Relaxed structures from a DFT study of Mg substituting for Al at the Σ5 (310)[001] symmetric tilt grain boundary in CsCl-type RuAl

They can include metastable forms and reference structures, such as a clean host or a free molecule. Learned potentials proposed many of the starting structures, and made any amorphous part.

A periodic cell (Al77MgRu78), relaxed in r2SCAN with the first 24 atoms held:
156
Lattice="8.9491 0 0 0 9.4332 0 0 0 25.0331" pbc="T T T"
Ru 1.492 8.683 0.612
Ru 4.475 8.683 0.612
Ru 7.458 8.683 0.612
Al 0 4.099 0.861
Al 2.983 4.099 0.861
Al 5.966 4.099 0.861
Ru 1.492 5.923 1.692
Ru 4.475 5.923 1.692
Ru 7.458 5.923 1.692
Al 0 0.98 1.961
Al 2.983 0.98 1.961
Al 5.966 0.98 1.961
Al 0 8.631 23.527
Al 2.983 8.631 23.527
Al 5.966 8.631 23.527
Ru 1.492 3.82 23.87
Ru 4.475 3.82 23.87
Ru 7.458 3.82 23.87
Al 0 1.786 24.472
Al 2.983 1.786 24.472
Al 5.966 1.786 24.472
Ru 0 6.539 24.729
Ru 2.983 6.539 24.729
Ru 5.966 6.539 24.729
Ru 1.492 2.957 2.541
Ru 4.475 2.957 2.54
Ru 7.457 2.957 2.541
Al 0 7.75 2.63
Al 2.983 7.75 2.63
Al 5.966 7.75 2.63
Al 0 4.803 3.62
Al 2.984 4.804 3.62
Al 5.966 4.804 3.62
Ru 1.492 0.099 3.685
Ru 4.475 0.098 3.686
Ru 7.457 0.099 3.685
Al 0.001 2.027 4.535
Al 2.986 2.026 4.536
Al 5.965 2.026 4.536
Ru 1.491 6.711 4.483
Ru 4.474 6.712 4.483
Ru 7.458 6.711 4.483
Ru 1.493 3.864 5.486
Ru 4.475 3.865 5.487
Ru 7.457 3.864 5.486
Al 0 8.544 5.546
Al 2.983 8.543 5.548
Al 5.967 8.543 5.548
Ru 1.495 1.032 6.424
Ru 4.476 1.03 6.429
Ru 7.457 1.032 6.424
Al 0.001 5.784 6.363
Al 2.984 5.787 6.364
Al 5.967 5.787 6.364
Al 0.002 2.877 7.383
Al 2.986 2.876 7.388
Al 5.966 2.876 7.388
Ru 1.489 7.609 7.408
Ru 4.476 7.613 7.408
Ru 7.463 7.609 7.408
Ru 1.494 4.813 8.229
Ru 4.477 4.811 8.23
Ru 7.46 4.813 8.229
Al 0.002 0.114 8.289
Al 2.985 0.104 8.302
Al 5.968 0.104 8.302
Ru 1.496 1.972 9.347
Ru 7.459 1.972 9.347
Al 0.002 6.584 9.337
Al 2.986 6.59 9.297
Al 5.966 6.59 9.296
Ru 4.477 1.967 9.36
Al 0.002 3.919 9.991
Al 2.99 3.928 9.998
Al 5.964 3.928 9.998
Ru 1.5 8.476 10.142
Ru 7.455 8.476 10.142
Ru 4.477 8.473 10.18
Al 0.003 0.789 11.018
Al 2.974 0.786 11.031
Al 5.981 0.786 11.031
Ru 1.509 5.538 11.331
Ru 7.444 5.538 11.331
Ru 4.477 5.599 11.336
Al 2.976 7.618 11.926
Al 5.978 7.618 11.926
Mg 0.002 7.67 12.094
Ru 0.001 2.905 12.205
Ru 2.99 2.907 12.207
Ru 5.961 2.907 12.207
Ru 4.478 0.769 13.145
Ru 1.491 0.802 13.159
Ru 7.464 0.802 13.159
Al 0.002 5.306 13.376
Al 2.988 5.351 13.38
Al 5.966 5.351 13.38
Ru 1.502 3.523 14.214
Ru 4.476 3.525 14.211
Ru 7.451 3.523 14.214
Al 0.002 8.512 14.54
Al 2.974 8.471 14.462
Al 5.98 8.471 14.461
Ru 1.486 6.5 15.046
Ru 7.468 6.5 15.046
Ru 4.477 6.495 15.061
Al 0.002 1.71 15.17
Al 2.992 1.696 15.158
Al 5.962 1.696 15.158
Al 0.002 4.643 16.137
Al 2.983 4.646 16.136
Al 5.97 4.646 16.136
Ru 4.477 9.337 16.202
Ru 1.506 9.353 16.23
Ru 7.448 9.353 16.23
Ru 1.497 2.735 17.01
Ru 4.477 2.736 17.006
Ru 7.457 2.735 17.01
Al 0.002 7.413 17.06
Al 2.985 7.409 17.05
Al 5.968 7.41 17.05
Ru 1.493 5.572 18.008
Ru 4.476 5.571 18.007
Ru 7.46 5.572 18.008
Al 0.002 0.9 18.076
Al 2.994 0.897 18.073
Al 5.958 0.897 18.073
Al 0.001 3.649 18.891
Al 2.985 3.651 18.892
Al 5.966 3.651 18.892
Ru 1.494 8.402 18.949
Ru 4.475 8.399 18.947
Ru 7.457 8.402 18.949
Ru 1.494 1.819 19.932
Ru 4.475 1.82 19.934
Ru 7.457 1.818 19.932
Al 0.001 6.552 19.91
Al 2.984 6.55 19.909
Al 5.967 6.55 19.909
Ru 1.492 4.616 20.761
Ru 4.475 4.615 20.762
Ru 7.458 4.616 20.761
Al 0 9.325 20.819
Al 2.984 9.324 20.819
Al 5.966 9.324 20.819
Al 0 2.831 21.819
Al 2.983 2.832 21.821
Al 5.967 2.832 21.821
Ru 1.492 7.453 21.869
Ru 4.475 7.453 21.868
Ru 7.458 7.453 21.869
Al 0 5.491 22.532
Al 2.983 5.491 22.532
Al 5.967 5.491 22.532
Ru 1.492 0.955 22.7
Ru 4.475 0.955 22.7
Ru 7.458 0.955 22.7

A periodic cell (Al77MgRu78), relaxed in r2SCAN with the first 24 atoms held:
156
Lattice="8.9491 0 0 0 9.4332 0 0 0 25.0331" pbc="T T T"
Ru 1.492 8.683 0.612
Ru 4.475 8.683 0.612
Ru 7.458 8.683 0.612
Al 0 4.099 0.861
Al 2.983 4.099 0.861
Al 5.966 4.099 0.861
Ru 1.492 5.923 1.692
Ru 4.475 5.923 1.692
Ru 7.458 5.923 1.692
Al 0 0.98 1.961
Al 2.983 0.98 1.961
Al 5.966 0.98 1.961
Al 0 8.631 23.527
Al 2.983 8.631 23.527
Al 5.966 8.631 23.527
Ru 1.492 3.82 23.87
Ru 4.475 3.82 23.87
Ru 7.458 3.82 23.87
Al 0 1.786 24.472
Al 2.983 1.786 24.472
Al 5.966 1.786 24.472
Ru 0 6.539 24.729
Ru 2.983 6.539 24.729
Ru 5.966 6.539 24.729
Ru 1.492 2.959 2.54
Ru 4.475 2.959 2.54
Ru 7.458 2.959 2.54
Al 0 7.752 2.629
Al 2.983 7.752 2.629
Al 5.966 7.752 2.629
Al 0 4.81 3.619
Al 2.983 4.809 3.619
Al 5.966 4.809 3.619
Ru 1.492 0.104 3.684
Ru 4.475 0.104 3.683
Ru 7.458 0.104 3.684
Al 0.001 2.035 4.534
Al 2.983 2.035 4.533
Al 5.967 2.035 4.533
Ru 1.491 6.719 4.481
Ru 4.475 6.718 4.482
Ru 7.457 6.719 4.481
Ru 1.492 3.876 5.484
Ru 4.475 3.876 5.485
Ru 7.459 3.876 5.484
Al 0 8.555 5.543
Al 2.985 8.555 5.542
Al 5.965 8.555 5.542
Ru 1.493 1.046 6.422
Ru 4.476 1.048 6.421
Ru 7.459 1.046 6.422
Al 0.001 5.799 6.364
Al 2.984 5.798 6.363
Al 5.968 5.798 6.363
Al 0.002 2.893 7.386
Al 2.982 2.893 7.384
Al 5.97 2.893 7.384
Ru 1.496 7.63 7.399
Ru 4.476 7.628 7.402
Ru 7.456 7.63 7.399
Ru 1.495 4.827 8.233
Ru 4.477 4.829 8.23
Ru 7.458 4.827 8.233
Al 0.002 0.124 8.291
Al 2.99 0.124 8.289
Al 5.963 0.124 8.289
Ru 1.493 1.988 9.348
Ru 4.477 1.993 9.34
Ru 7.462 1.988 9.348
Al 0.002 6.61 9.268
Al 2.988 6.611 9.291
Al 5.965 6.611 9.291
Al 0.003 3.95 10.005
Al 2.99 3.951 10.004
Al 5.964 3.951 10.004
Ru 1.502 8.492 10.157
Ru 4.477 8.488 10.176
Ru 7.452 8.492 10.157
Al 0.003 0.801 11.027
Al 2.995 0.816 11.003
Al 5.96 0.816 11.003
Ru 1.499 5.61 11.336
Ru 4.477 5.633 11.34
Ru 7.455 5.609 11.336
Al 0.002 7.6 11.845
Al 2.978 7.665 11.955
Al 5.975 7.665 11.955
Ru 0.001 2.918 12.214
Ru 3.003 2.917 12.209
Ru 5.949 2.917 12.209
Ru 1.526 0.821 13.108
Ru 4.478 0.759 13.132
Ru 7.43 0.821 13.108
Al 2.989 5.349 13.379
Al 5.966 5.35 13.379
Al 0.003 5.367 13.399
Ru 1.497 3.518 14.21
Ru 4.477 3.514 14.22
Ru 7.456 3.518 14.21
Mg 0.003 8.413 14.377
Al 2.965 8.454 14.487
Al 5.99 8.454 14.487
Al 0.003 1.675 15.139
Ru 1.521 6.425 15.12
Ru 7.434 6.426 15.12
Ru 4.478 6.482 15.067
Al 2.983 1.681 15.153
Al 5.971 1.681 15.153
Al 2.996 4.616 16.149
Al 5.959 4.616 16.149
Al 0.003 4.606 16.153
Ru 1.497 9.335 16.235
Ru 4.478 9.328 16.204
Ru 7.459 9.335 16.235
Ru 1.495 2.712 17.007
Ru 4.477 2.709 17.01
Ru 7.46 2.711 17.007
Al 0.003 7.395 17.05
Al 2.99 7.4 17.067
Al 5.964 7.4 17.067
Ru 1.495 5.551 18.022
Ru 4.477 5.554 18.017
Ru 7.459 5.551 18.022
Al 0.002 0.882 18.081
Al 2.985 0.873 18.068
Al 5.968 0.873 18.068
Al 0.002 3.632 18.894
Al 2.985 3.632 18.893
Al 5.967 3.632 18.893
Ru 1.492 8.386 18.954
Ru 4.476 8.387 18.954
Ru 7.46 8.386 18.954
Ru 1.495 1.806 19.933
Ru 4.476 1.804 19.93
Ru 7.456 1.806 19.933
Al 0.001 6.538 19.915
Al 2.984 6.539 19.915
Al 5.968 6.539 19.915
Ru 1.492 4.604 20.764
Ru 4.475 4.605 20.763
Ru 7.458 4.604 20.764
Al 0.001 9.316 20.822
Al 2.984 9.315 20.821
Al 5.967 9.315 20.821
Al 0.001 2.824 21.82
Al 2.986 2.824 21.82
Al 5.965 2.824 21.82
Ru 1.491 7.446 21.873
Ru 4.475 7.446 21.872
Ru 7.458 7.446 21.873
Al 0.001 5.484 22.534
Al 2.984 5.485 22.534
Al 5.966 5.485 22.534
Ru 1.492 0.952 22.701
Ru 4.475 0.951 22.702
Ru 7.458 0.952 22.701

A periodic cell (Al77MgRu78), relaxed in r2SCAN with the first 24 atoms held:
156
Lattice="8.9491 0 0 0 9.4332 0 0 0 25.0331" pbc="T T T"
Ru 1.492 8.683 0.612
Ru 4.475 8.683 0.612
Ru 7.458 8.683 0.612
Al 0 4.099 0.861
Al 2.983 4.099 0.861
Al 5.966 4.099 0.861
Ru 1.492 5.923 1.692
Ru 4.475 5.923 1.692
Ru 7.458 5.923 1.692
Al 0 0.98 1.961
Al 2.983 0.98 1.961
Al 5.966 0.98 1.961
Al 0 8.631 23.527
Al 2.983 8.631 23.527
Al 5.966 8.631 23.527
Ru 1.492 3.82 23.87
Ru 4.475 3.82 23.87
Ru 7.458 3.82 23.87
Al 0 1.786 24.472
Al 2.983 1.786 24.472
Al 5.966 1.786 24.472
Ru 0 6.539 24.729
Ru 2.983 6.539 24.729
Ru 5.966 6.539 24.729
Ru 1.492 2.96 2.54
Ru 4.475 2.961 2.542
Ru 7.458 2.96 2.54
Al 0 7.753 2.629
Al 2.983 7.752 2.63
Al 5.966 7.752 2.63
Al 0 4.813 3.618
Al 2.983 4.813 3.619
Al 5.966 4.813 3.619
Ru 1.492 0.106 3.684
Ru 4.475 0.106 3.683
Ru 7.458 0.106 3.684
Al 0.001 2.037 4.533
Al 2.984 2.038 4.533
Al 5.967 2.038 4.533
Ru 1.492 6.722 4.483
Ru 4.475 6.721 4.483
Ru 7.457 6.722 4.483
Ru 1.491 3.88 5.484
Ru 4.475 3.881 5.485
Ru 7.46 3.88 5.484
Al 0.001 8.56 5.542
Al 2.985 8.56 5.543
Al 5.965 8.56 5.543
Ru 1.493 1.052 6.422
Ru 4.476 1.052 6.421
Ru 7.459 1.052 6.422
Al 0.001 5.803 6.366
Al 2.983 5.803 6.366
Al 5.968 5.803 6.366
Al 0.002 2.902 7.388
Al 2.984 2.902 7.383
Al 5.969 2.902 7.383
Ru 1.494 7.637 7.399
Ru 4.476 7.634 7.404
Ru 7.458 7.637 7.399
Ru 1.493 4.833 8.231
Ru 4.477 4.836 8.234
Ru 7.461 4.833 8.231
Al 0.002 0.134 8.29
Al 2.987 0.131 8.289
Al 5.966 0.131 8.289
Ru 1.497 2.006 9.344
Ru 4.478 1.998 9.335
Ru 7.458 2.006 9.344
Al 0.002 6.625 9.281
Al 2.988 6.62 9.291
Al 5.965 6.619 9.291
Al 0.003 3.961 10.038
Al 2.992 3.959 10.01
Al 5.963 3.959 10.01
Ru 1.5 8.508 10.157
Ru 4.477 8.497 10.174
Ru 7.455 8.508 10.157
Al 0.003 0.822 10.994
Al 2.99 0.824 11.002
Al 5.965 0.824 11.002
Ru 1.518 5.658 11.27
Ru 7.435 5.658 11.27
Ru 4.477 5.622 11.368
Al 0.003 7.696 11.922
Al 2.978 7.672 11.949
Al 5.976 7.673 11.949
Ru 2.946 2.909 12.213
Ru 6.003 2.908 12.213
Ru 0.001 2.87 12.25
Ru 1.498 0.711 13.121
Ru 4.478 0.743 13.12
Ru 7.458 0.711 13.121
Al 2.945 5.343 13.378
Al 6.008 5.343 13.378
Mg 0.002 5.39 13.357
Ru 1.495 3.477 14.243
Ru 4.476 3.516 14.196
Ru 7.457 3.477 14.242
Al 0.002 8.405 14.484
Al 2.988 8.433 14.481
Al 5.965 8.433 14.481
Al 0.002 1.649 15.146
Al 2.994 1.671 15.139
Al 5.96 1.671 15.139
Ru 1.517 6.469 15.149
Ru 4.477 6.455 15.056
Ru 7.437 6.47 15.149
Al 2.994 4.606 16.15
Al 5.959 4.606 16.149
Al 0.002 4.615 16.151
Ru 1.496 9.322 16.207
Ru 4.477 9.322 16.205
Ru 7.458 9.322 16.207
Ru 1.493 2.699 17.009
Ru 4.477 2.701 17.005
Ru 7.46 2.699 17.009
Al 0.002 7.4 17.084
Al 2.993 7.395 17.068
Al 5.96 7.395 17.068
Ru 1.496 5.547 18.026
Ru 4.476 5.548 18.017
Ru 7.456 5.547 18.026
Al 0.001 0.867 18.072
Al 2.985 0.869 18.07
Al 5.967 0.869 18.07
Al 0.001 3.627 18.892
Al 2.985 3.626 18.892
Al 5.966 3.626 18.892
Ru 1.495 8.384 18.957
Ru 4.475 8.383 18.955
Ru 7.456 8.384 18.957
Ru 1.492 1.801 19.931
Ru 4.475 1.801 19.929
Ru 7.458 1.801 19.931
Al 0.001 6.537 19.916
Al 2.985 6.537 19.916
Al 5.965 6.537 19.916
Ru 1.492 4.601 20.764
Ru 4.475 4.603 20.763
Ru 7.458 4.601 20.764
Al 0 9.313 20.822
Al 2.985 9.314 20.823
Al 5.965 9.314 20.823
Al 0 2.822 21.82
Al 2.985 2.822 21.818
Al 5.965 2.822 21.818
Ru 1.492 7.444 21.873
Ru 4.475 7.444 21.874
Ru 7.458 7.445 21.873
Al 0 5.484 22.534
Al 2.983 5.484 22.534
Al 5.966 5.484 22.534
Ru 1.492 0.951 22.702
Ru 4.475 0.951 22.702
Ru 7.458 0.951 22.702

A periodic cell (Al77MgRu78), relaxed in r2SCAN with the first 24 atoms held:
156
Lattice="8.9491 0 0 0 9.4332 0 0 0 25.0331" pbc="T T T"
Ru 1.492 8.683 0.612
Ru 4.475 8.683 0.612
Ru 7.458 8.683 0.612
Al 0 4.099 0.861
Al 2.983 4.099 0.861
Al 5.966 4.099 0.861
Ru 1.492 5.923 1.692
Ru 4.475 5.923 1.692
Ru 7.458 5.923 1.692
Al 0 0.98 1.961
Al 2.983 0.98 1.961
Al 5.966 0.98 1.961
Al 0 8.631 23.527
Al 2.983 8.631 23.527
Al 5.966 8.631 23.527
Ru 1.492 3.82 23.87
Ru 4.475 3.82 23.87
Ru 7.458 3.82 23.87
Al 0 1.786 24.472
Al 2.983 1.786 24.472
Al 5.966 1.786 24.472
Ru 0 6.539 24.729
Ru 2.983 6.539 24.729
Ru 5.966 6.539 24.729
Ru 1.492 2.96 2.541
Ru 4.475 2.96 2.541
Ru 7.458 2.96 2.541
Al 0 7.751 2.631
Al 2.983 7.751 2.631
Al 5.966 7.751 2.631
Al 0 4.811 3.619
Al 2.983 4.811 3.62
Al 5.967 4.811 3.62
Ru 1.492 0.104 3.684
Ru 4.475 0.104 3.684
Ru 7.458 0.104 3.684
Al 0.001 2.036 4.534
Al 2.984 2.036 4.534
Al 5.967 2.036 4.534
Ru 1.491 6.718 4.485
Ru 4.475 6.718 4.485
Ru 7.458 6.718 4.484
Ru 1.492 3.877 5.486
Ru 4.476 3.878 5.486
Ru 7.459 3.877 5.486
Al 0.001 8.555 5.544
Al 2.983 8.555 5.544
Al 5.967 8.555 5.544
Ru 1.493 1.047 6.422
Ru 4.476 1.047 6.422
Ru 7.459 1.047 6.422
Al 0.001 5.796 6.37
Al 2.983 5.796 6.37
Al 5.968 5.796 6.37
Al 0.002 2.897 7.387
Al 2.983 2.9 7.383
Al 5.969 2.9 7.383
Ru 1.492 7.628 7.403
Ru 4.476 7.628 7.403
Ru 7.46 7.628 7.403
Ru 1.492 4.829 8.243
Ru 4.477 4.831 8.241
Ru 7.462 4.829 8.243
Al 0.002 0.124 8.29
Al 2.985 0.121 8.287
Al 5.969 0.121 8.287
Ru 1.498 1.995 9.341
Ru 4.478 1.996 9.332
Ru 7.458 1.995 9.34
Al 0.002 6.614 9.299
Al 2.981 6.612 9.295
Al 5.972 6.612 9.295
Al 0.003 3.948 10.027
Al 2.987 3.955 10.02
Al 5.967 3.955 10.02
Ru 1.494 8.492 10.165
Ru 4.477 8.48 10.165
Ru 7.461 8.492 10.165
Al 0.003 0.822 10.989
Al 3.001 0.81 10.981
Al 5.955 0.81 10.981
Ru 1.491 5.632 11.345
Ru 4.477 5.64 11.341
Ru 7.462 5.632 11.345
Al 0.003 7.691 11.959
Al 2.974 7.684 11.956
Al 5.98 7.684 11.956
Ru 0.001 2.892 12.236
Ru 2.986 2.882 12.211
Ru 5.964 2.883 12.211
Ru 1.526 0.654 13.059
Ru 4.478 0.74 13.115
Ru 7.429 0.654 13.059
Al 0.002 5.355 13.375
Al 2.995 5.35 13.367
Al 5.958 5.35 13.367
Ru 1.524 3.546 14.197
Ru 4.476 3.503 14.209
Ru 7.427 3.547 14.196
Al 0.002 8.426 14.497
Al 2.983 8.434 14.483
Al 5.971 8.435 14.483
Mg 0.002 1.672 15.093
Al 2.973 1.669 15.137
Al 5.98 1.669 15.137
Ru 1.498 6.454 15.078
Ru 4.477 6.464 15.069
Ru 7.457 6.454 15.078
Al 0.002 4.597 16.143
Al 2.995 4.618 16.146
Al 5.958 4.618 16.146
Ru 1.51 9.293 16.234
Ru 4.477 9.325 16.2
Ru 7.443 9.293 16.234
Ru 1.517 2.717 17.02
Ru 4.477 2.704 17.001
Ru 7.436 2.717 17.021
Al 0.002 7.377 17.064
Al 2.991 7.389 17.063
Al 5.962 7.389 17.064
Ru 1.495 5.548 18.016
Ru 7.458 5.548 18.016
Ru 4.476 5.55 18.017
Al 0.002 0.886 18.056
Al 2.993 0.873 18.075
Al 5.959 0.873 18.075
Al 0.001 3.629 18.891
Al 2.987 3.629 18.894
Al 5.964 3.629 18.894
Ru 1.491 8.384 18.952
Ru 4.475 8.381 18.953
Ru 7.459 8.385 18.952
Ru 1.492 1.801 19.931
Ru 4.475 1.803 19.935
Ru 7.458 1.801 19.931
Al 0.001 6.537 19.912
Al 2.982 6.537 19.914
Al 5.969 6.537 19.914
Ru 1.491 4.603 20.762
Ru 4.475 4.604 20.763
Ru 7.458 4.604 20.762
Al 0.001 9.313 20.82
Al 2.983 9.312 20.82
Al 5.967 9.313 20.821
Al 0 2.823 21.818
Al 2.983 2.825 21.82
Al 5.967 2.825 21.819
Ru 1.491 7.445 21.872
Ru 4.475 7.446 21.872
Ru 7.458 7.445 21.872
Al 0 5.484 22.533
Al 2.983 5.485 22.533
Al 5.966 5.485 22.533
Ru 1.492 0.952 22.7
Ru 4.475 0.952 22.701
Ru 7.458 0.952 22.7

A periodic cell (Al77MgRu78), relaxed in r2SCAN with the first 24 atoms held:
156
Lattice="8.9491 0 0 0 9.4332 0 0 0 25.0331" pbc="T T T"
Ru 1.492 8.683 0.612
Ru 4.475 8.683 0.612
Ru 7.458 8.683 0.612
Al 0 4.099 0.861
Al 2.983 4.099 0.861
Al 5.966 4.099 0.861
Ru 1.492 5.923 1.692
Ru 4.475 5.923 1.692
Ru 7.458 5.923 1.692
Al 0 0.98 1.961
Al 2.983 0.98 1.961
Al 5.966 0.98 1.961
Al 0 8.631 23.527
Al 2.983 8.631 23.527
Al 5.966 8.631 23.527
Ru 1.492 3.82 23.87
Ru 4.475 3.82 23.87
Ru 7.458 3.82 23.87
Al 0 1.786 24.472
Al 2.983 1.786 24.472
Al 5.966 1.786 24.472
Ru 0 6.539 24.729
Ru 2.983 6.539 24.729
Ru 5.966 6.539 24.729
Ru 1.491 2.958 2.542
Ru 4.475 2.959 2.543
Ru 7.458 2.958 2.542
Al 0 7.751 2.63
Al 2.982 7.752 2.629
Al 5.967 7.752 2.629
Al 0 4.807 3.621
Al 2.982 4.806 3.62
Al 5.968 4.806 3.62
Ru 1.491 0.102 3.685
Ru 4.475 0.103 3.683
Ru 7.458 0.102 3.685
Al 0.001 2.03 4.537
Al 2.982 2.03 4.536
Al 5.969 2.03 4.536
Ru 1.491 6.715 4.482
Ru 4.474 6.715 4.478
Ru 7.458 6.715 4.482
Ru 1.492 3.871 5.488
Ru 4.475 3.869 5.485
Ru 7.459 3.871 5.488
Al 0.001 8.552 5.545
Al 2.99 8.552 5.541
Al 5.96 8.552 5.541
Ru 1.494 1.038 6.428
Ru 4.476 1.04 6.427
Ru 7.458 1.038 6.427
Al 0.001 5.807 6.378
Al 2.994 5.794 6.359
Al 5.957 5.794 6.359
Al 0.002 2.871 7.39
Al 2.992 2.883 7.389
Al 5.961 2.883 7.389
Ru 1.521 7.636 7.388
Ru 4.476 7.622 7.414
Ru 7.431 7.636 7.387
Ru 1.513 4.793 8.208
Ru 4.477 4.828 8.242
Ru 7.441 4.793 8.208
Al 0.002 0.098 8.308
Al 2.991 0.123 8.305
Al 5.962 0.123 8.305
Mg 0.002 6.606 9.316
Al 2.969 6.604 9.306
Al 5.984 6.604 9.306
Ru 1.496 1.984 9.355
Ru 4.478 1.989 9.356
Ru 7.459 1.984 9.355
Al 0.003 3.945 10.005
Al 2.981 3.947 10.013
Al 5.973 3.947 10.013
Ru 1.515 8.513 10.197
Ru 4.478 8.476 10.183
Ru 7.439 8.513 10.197
Al 0.003 0.812 11.024
Al 2.996 0.808 11.025
Al 5.96 0.808 11.025
Ru 4.477 5.61 11.346
Ru 1.51 5.58 11.402
Ru 7.444 5.58 11.402
Al 0.003 7.646 11.949
Al 2.985 7.644 11.959
Al 5.969 7.643 11.959
Ru 0 2.911 12.215
Ru 2.988 2.906 12.217
Ru 5.962 2.906 12.217
Ru 4.478 0.749 13.146
Ru 1.495 0.76 13.141
Ru 7.46 0.76 13.141
Al 0.002 5.347 13.405
Al 3.004 5.343 13.399
Al 5.949 5.343 13.399
Ru 1.496 3.519 14.217
Ru 4.476 3.51 14.226
Ru 7.456 3.519 14.218
Al 0.002 8.454 14.477
Al 2.985 8.455 14.482
Al 5.969 8.455 14.482
Ru 1.497 6.479 15.072
Ru 4.477 6.48 15.088
Ru 7.456 6.479 15.072
Al 0.002 1.687 15.15
Al 2.983 1.683 15.155
Al 5.97 1.683 15.155
Al 0.002 4.628 16.148
Al 2.985 4.627 16.151
Al 5.968 4.627 16.151
Ru 1.492 9.332 16.209
Ru 4.477 9.332 16.212
Ru 7.462 9.332 16.209
Ru 1.493 2.718 17.008
Ru 4.477 2.717 17.01
Ru 7.46 2.718 17.008
Al 0.002 7.403 17.061
Al 2.983 7.405 17.066
Al 5.97 7.405 17.065
Ru 1.493 5.561 18.014
Ru 4.476 5.561 18.017
Ru 7.46 5.561 18.014
Al 0.002 0.882 18.069
Al 2.983 0.882 18.07
Al 5.969 0.882 18.07
Al 0.001 3.639 18.892
Al 2.983 3.639 18.892
Al 5.968 3.639 18.892
Ru 1.492 8.392 18.952
Ru 4.475 8.393 18.953
Ru 7.459 8.392 18.952
Ru 1.492 1.81 19.93
Ru 4.475 1.81 19.93
Ru 7.458 1.81 19.93
Al 0.001 6.544 19.913
Al 2.983 6.544 19.913
Al 5.967 6.544 19.914
Ru 1.492 4.609 20.762
Ru 4.475 4.608 20.762
Ru 7.458 4.609 20.762
Al 0 9.319 20.821
Al 2.983 9.319 20.82
Al 5.967 9.319 20.82
Al 0 2.826 21.819
Al 2.983 2.826 21.819
Al 5.967 2.827 21.819
Ru 1.492 7.449 21.871
Ru 4.475 7.449 21.871
Ru 7.458 7.449 21.871
Al 0 5.487 22.533
Al 2.983 5.487 22.533
Al 5.966 5.487 22.533
Ru 1.492 0.953 22.701
Ru 4.475 0.953 22.701
Ru 7.458 0.953 22.701
